Relaxed structures: P63/mmc ZrNi3(0001) on Fm-3m Au(111)

1 cell of ZrNi3(0001) on 3 of Au(111), with [2-1-10] along [1-21]; the film is strained by −4.0% and −4.0% in the plane and +3.6% along its normal. The learned potential PET-MAD placed the film on the substrate, for up to three pairs of terminations. DFT then relaxed up to 6 Å on each side of the interface, with the rest of the substrate held and the rest of the film rigid, and the same atoms of each slab alone.

The interface (15 Au, 18 Ni and 6 Zr atoms), relaxed in r2SCAN+rVV10:
39
Lattice="0 5.0357 0 -4.361 -2.5178 0 0 0 38.4" pbc="T T F"
Au -4.359 -0.842 7.671
Au -2.906 1.676 7.671
Au -1.452 4.194 7.671
Au -2.907 -0.004 10.099
Au -1.454 2.514 10.099
Au 0 5.032 10.099
Au -2.907 -1.679 12.47
Au -1.454 0.839 12.47
Au 0 3.357 12.47
Au -2.893 1.675 14.824
Au -0.009 1.666 14.83
Au -1.443 4.189 14.872
Au -2.949 0.024 17.21
Au -4.289 2.545 17.25
Au -1.446 2.53 17.281
Ni -3.666 -1.232 19.565
Zr -1.476 0.008 19.63
Ni -3.668 1.247 19.56
Ni -1.415 2.525 19.778
Ni -3.022 0.006 21.759
Ni -0.727 1.319 21.817
Zr -2.953 2.524 21.824
Ni -0.725 3.726 21.814
Ni -3.719 -1.192 24.003
Zr -1.506 0.004 23.995
Ni -3.72 1.197 24.001
Ni -1.425 2.521 24.007
Ni -3.032 0.003 26.186
Ni -0.738 1.328 26.185
Zr -2.957 2.52 26.202
Ni -0.74 3.716 26.186
Ni -3.709 -1.211 28.401
Zr -1.503 0.004 28.363
Ni -3.709 1.22 28.404
Ni -1.454 2.522 28.401
Ni -2.975 0.003 30.495
Ni -0.767 1.277 30.496
Ni -0.767 3.769 30.497
Zr -2.954 2.522 30.688

The strained slab of P63/mmc ZrNi3(0001) alone (18 Ni and 6 Zr atoms), relaxed in r2SCAN+rVV10:
24
Lattice="0 5.0357 0 -4.361 -2.5178 0 0 0 25.6" pbc="T T F"
Zr -1.506 0.001 7.245
Ni -3.681 -1.267 7.406
Ni -3.683 1.266 7.406
Ni -1.516 2.518 7.406
Ni -3.016 0.004 9.493
Ni -0.749 1.311 9.491
Ni -0.747 3.73 9.493
Zr -2.957 2.522 9.562
Ni -3.724 -1.191 11.718
Zr -1.505 0.002 11.681
Ni -3.725 1.192 11.717
Ni -1.428 2.519 11.718
Ni -3.035 0 13.891
Ni -0.741 1.325 13.891
Zr -2.959 2.517 13.907
Ni -0.742 3.713 13.892
Ni -3.711 -1.214 16.107
Zr -1.505 0.001 16.069
Ni -3.711 1.217 16.109
Ni -1.456 2.519 16.107
Ni -2.977 0 18.201
Ni -0.77 1.274 18.201
Ni -0.769 3.766 18.203
Zr -2.956 2.519 18.394
